Relaxed surfaces of Rh4In3Ga (P4/mmm)

Miller indices refer to the conventional cell with roughly a = 3.1 Å, c = 13.5 Å. A slab's termination, or an adsorbate's site, needn't be the most stable one. Unless it was free, the lattice is the bulk crystal's, which may come from another functional.

A (104) slab (5 Ga, 15 In and 20 Rh atoms), relaxed in r2SCAN+rVV10:
40
Lattice="3.0639 0 0 0 18.0431 0 0 0 23.6209" pbc="T T F"
In 1.532 13.102 7.02
In 1.532 8.446 7.072
In 1.532 17.703 7.159
Rh 0 10.777 7.342
Ga 1.532 3.998 7.407
Rh 0 6.066 7.448
Rh 0 15.407 7.404
Rh 0 1.926 7.681
Rh 0 8.593 9.536
In 1.532 10.889 9.491
Rh 0 13.182 9.476
Rh 0 3.988 9.645
In 1.532 6.315 9.592
In 1.532 15.485 9.554
Ga 1.532 1.849 9.666
Rh 0 17.77 9.738
In 1.532 13.254 11.726
Rh 0 1.787 11.763
In 1.532 8.678 11.81
Rh 0 10.971 11.77
Ga 1.532 17.699 11.81
In 1.532 4.101 11.894
Rh 0 6.384 11.851
Rh 0 15.568 11.858
Rh 0 17.628 13.883
In 1.532 11.04 14.029
Rh 0 13.368 13.976
Ga 1.532 15.506 13.954
In 1.532 1.87 14.066
Rh 0 4.174 14.145
In 1.532 6.467 14.13
Rh 0 8.762 14.085
Rh 0 15.43 15.94
Rh 0 1.948 16.217
Rh 0 11.289 16.173
Ga 1.532 13.357 16.214
Rh 0 6.579 16.279
In 1.532 8.909 16.549
In 1.532 17.695 16.462
In 1.532 4.254 16.601

A (103) slab (10 Ga, 30 In and 40 Rh atoms), relaxed in r2SCAN+rVV10:
80
Lattice="6.1279 0 0 0 16.1195 0 0 0 26.9249" pbc="T T F"
Ga 1.532 4.506 7.521
In 1.532 0.407 7.672
In 4.596 0.361 7.708
Rh 3.079 2.626 7.944
Rh 6.113 2.626 7.944
In 1.532 12.026 8.144
In 4.596 12.039 8.151
Rh 0.012 14.315 8.248
Rh 3.052 14.315 8.248
In 4.596 7.532 8.753
In 1.532 7.568 8.781
Rh 3.067 9.825 8.782
Rh 6.124 9.825 8.782
Rh 0.002 5.28 9.339
Rh 3.062 5.28 9.339
Ga 1.532 2.976 9.849
Ga 4.596 3.177 9.773
Rh 3.078 0.892 10.234
Rh 6.113 0.892 10.234
In 1.532 14.733 10.367
In 4.596 14.714 10.365
Rh 0 12.431 10.609
Rh 3.064 12.431 10.609
In 1.532 10.166 10.91
In 4.596 10.157 10.908
Rh 0.002 7.859 11.211
Rh 3.062 7.859 11.211
In 1.532 5.608 11.517
In 4.596 5.623 11.543
Rh 3.07 3.284 11.868
Rh 6.122 3.284 11.868
Ga 1.532 1.14 12.231
Ga 4.596 1.153 12.23
Rh 3.066 15.138 12.633
Rh 6.126 15.138 12.633
In 1.532 12.81 12.814
In 4.596 12.809 12.82
Rh 3.069 10.535 13.152
Rh 6.123 10.535 13.152
In 1.532 8.257 13.462
In 4.596 8.258 13.463
Rh 0.005 5.979 13.772
Rh 3.059 5.979 13.772
In 1.532 3.706 14.105
In 4.596 3.705 14.111
Rh 0.002 1.376 14.292
Rh 3.062 1.376 14.292
Ga 1.532 15.362 14.695
Ga 4.596 15.375 14.694
Rh 0.006 13.23 15.057
Rh 3.058 13.23 15.057
In 1.532 10.892 15.382
In 4.596 10.907 15.408
Rh 3.066 8.655 15.714
Rh 6.126 8.655 15.714
In 4.596 6.349 16.014
In 1.532 6.357 16.017
Rh 0 4.084 16.316
Rh 3.064 4.084 16.316
In 1.532 1.801 16.56
In 4.596 1.781 16.558
Rh 0.014 15.623 16.691
Rh 3.049 15.623 16.691
Ga 4.596 13.539 17.076
Ga 1.532 13.338 17.152
Rh 3.066 11.234 17.586
Rh 6.126 11.234 17.586
Rh 0.003 6.689 18.143
Rh 3.06 6.689 18.143
In 4.596 8.946 18.144
In 1.532 8.982 18.171
Rh 3.076 2.2 18.677
Rh 6.115 2.2 18.677
In 1.532 4.476 18.774
In 4.596 4.488 18.781
Rh 0.015 13.889 18.981
Rh 3.049 13.889 18.981
In 1.532 0.034 19.217
In 4.596 16.107 19.253
Ga 4.596 12.009 19.404

A (110) slab (5 Ga, 15 In and 20 Rh atoms), relaxed in r2SCAN+rVV10:
40
Lattice="4.3331 0 0 0 13.2419 0 0 0 23.0061" pbc="T T F"
In 2.167 0 6.935
In 2.167 3.446 6.935
In 2.167 9.796 6.935
Rh 0 1.735 7.231
Ga 2.167 6.621 7.162
Rh 0 11.507 7.231
Rh 0 5.179 7.336
Rh 0 8.063 7.336
In 0 0 9.292
Rh 2.167 1.712 9.318
In 0 3.397 9.319
In 0 9.845 9.319
Rh 2.167 11.53 9.318
Rh 2.167 5.158 9.401
Ga 0 6.621 9.39
Rh 2.167 8.084 9.401
In 2.167 0 11.503
Rh 0 1.703 11.503
In 2.167 3.38 11.503
Rh 0 5.149 11.503
Ga 2.167 6.621 11.503
Rh 0 8.092 11.503
In 2.167 9.861 11.503
Rh 0 11.539 11.503
Rh 2.167 5.158 13.605
Ga 0 6.621 13.616
Rh 2.167 8.084 13.605
In 0 0 13.714
Rh 2.167 1.712 13.688
In 0 3.397 13.687
In 0 9.845 13.687
Rh 2.167 11.53 13.688
Rh 0 5.179 15.67
Rh 0 8.063 15.67
Rh 0 1.735 15.775
Ga 2.167 6.621 15.844
Rh 0 11.507 15.775
In 2.167 0 16.071
In 2.167 3.446 16.072
In 2.167 9.796 16.072

A (111) slab (10 Ga, 30 In and 40 Rh atoms), relaxed in r2SCAN+rVV10:
80
Lattice="8.6661 0 0 2.1665 13.418 0 0 0 25.0305" pbc="T T F"
In 2.165 13.258 7.138
In 4.332 3.102 7.535
In 8.667 3.281 7.475
Rh 2.048 1.567 7.575
Rh 6.617 1.57 7.578
Rh 2.183 4.82 8.197
Rh 6.483 4.815 8.195
Ga 4.343 6.251 8.27
Ga 8.655 6.264 8.264
In 4.306 9.399 8.474
In 8.692 9.405 8.465
Rh 2.162 7.653 8.648
Rh 6.502 7.668 8.66
Rh 2.168 11.119 8.969
In 4.466 12.715 9.046
In 8.531 12.712 9.042
Rh 6.498 10.889 9.099
Rh 4.333 1.042 9.51
Rh 8.666 0.961 9.62
In 2.15 2.702 9.879
In 6.516 2.701 9.882
Rh 4.333 4.403 10.217
Rh 8.666 4.405 10.212
Ga 2.167 5.866 10.444
Ga 6.499 5.868 10.44
Rh 4.326 7.302 10.679
Rh 8.674 7.305 10.698
In 6.504 9.036 10.934
In 2.162 9.091 10.871
Rh 4.325 10.728 11.152
Rh 8.673 10.729 11.152
In 2.168 12.363 11.397
In 6.498 12.383 11.396
Rh 2.162 0.608 11.688
Rh 6.504 0.598 11.683
In 4.328 2.251 11.97
In 8.672 2.273 12.007
Rh 2.167 4.034 12.283
Rh 6.499 4.04 12.279
Ga 4.331 5.486 12.513
Ga 8.669 5.483 12.517
Rh 2.166 6.936 12.748
Rh 6.5 6.929 12.752
In 4.327 8.696 13.023
In 8.672 8.718 13.061
Rh 2.171 10.361 13.342
Rh 6.495 10.371 13.347
In 4.331 12.025 13.634
In 8.668 12.004 13.635
Rh 4.326 0.24 13.878
Rh 8.674 0.241 13.879
In 6.495 1.934 14.097
In 2.171 1.878 14.159
Rh 4.325 3.664 14.333
Rh 8.674 3.667 14.351
Ga 2.166 5.103 14.586
Ga 6.5 5.101 14.591
Rh 4.333 6.564 14.819
Rh 8.667 6.567 14.813
In 6.483 8.269 15.148
In 2.183 8.267 15.152
Rh 4.334 10.008 15.41
Rh 8.666 9.928 15.521
Rh 6.502 0.081 15.931
In 2.033 11.672 15.984
In 6.635 11.675 15.989
Rh 4.332 13.268 16.061
Rh 2.171 3.316 16.382
Rh 6.497 3.301 16.371
In 4.308 1.565 16.566
In 8.693 1.57 16.557
Ga 4.344 4.706 16.767
Ga 8.656 4.718 16.76
Rh 2.15 6.149 16.833
Rh 6.516 6.154 16.836
In 8.667 7.867 17.496
Rh 2.285 9.402 17.455
Rh 6.383 9.4 17.453
In 4.333 7.688 17.556
In 4.335 11.129 17.892
